Relaxed crystal structures

ScCrRh6C (F-43m), relaxed in PBE:
{"group": "F-43m", "cell": {"a": 7.897}, "sites": [["Cr", "4a", 0, 0, 0], ["Sc", "4b", 0.5, 0.5, 0.5], ["Rh", "24g", 0.5061, 0.25, 0.25], ["C", "4c", 0.25, 0.25, 0.25]]}

ZrCrRh6C (F-43m), relaxed in PBE:
{"group": "F-43m", "cell": {"a": 7.938}, "sites": [["Cr", "4a", 0, 0, 0], ["Zr", "4b", 0.5, 0.5, 0.5], ["Rh", "24g", 0.5053, 0.25, 0.25], ["C", "4c", 0.25, 0.25, 0.25]]}

CrRh6SnC (F-43m), relaxed in PBE:
{"group": "F-43m", "cell": {"a": 7.944}, "sites": [["Cr", "4a", 0, 0, 0], ["Sn", "4b", 0.5, 0.5, 0.5], ["Rh", "24g", 0.5045, 0.25, 0.25], ["C", "4c", 0.25, 0.25, 0.25]]}

CrRh6ZnC (F-43m), relaxed in PBE:
{"group": "F-43m", "cell": {"a": 7.821}, "sites": [["Cr", "4a", 0, 0, 0], ["Zn", "4b", 0.5, 0.5, 0.5], ["Rh", "24g", 0.5066, 0.25, 0.25], ["C", "4c", 0.25, 0.25, 0.25]]}

ScCrCo6C (F-43m), relaxed in PBE:
{"group": "F-43m", "cell": {"a": 7.332}, "sites": [["Cr", "4a", 0, 0, 0], ["Sc", "4b", 0.5, 0.5, 0.5], ["Co", "24g", 0.5077, 0.25, 0.25], ["C", "4c", 0.25, 0.25, 0.25]]}
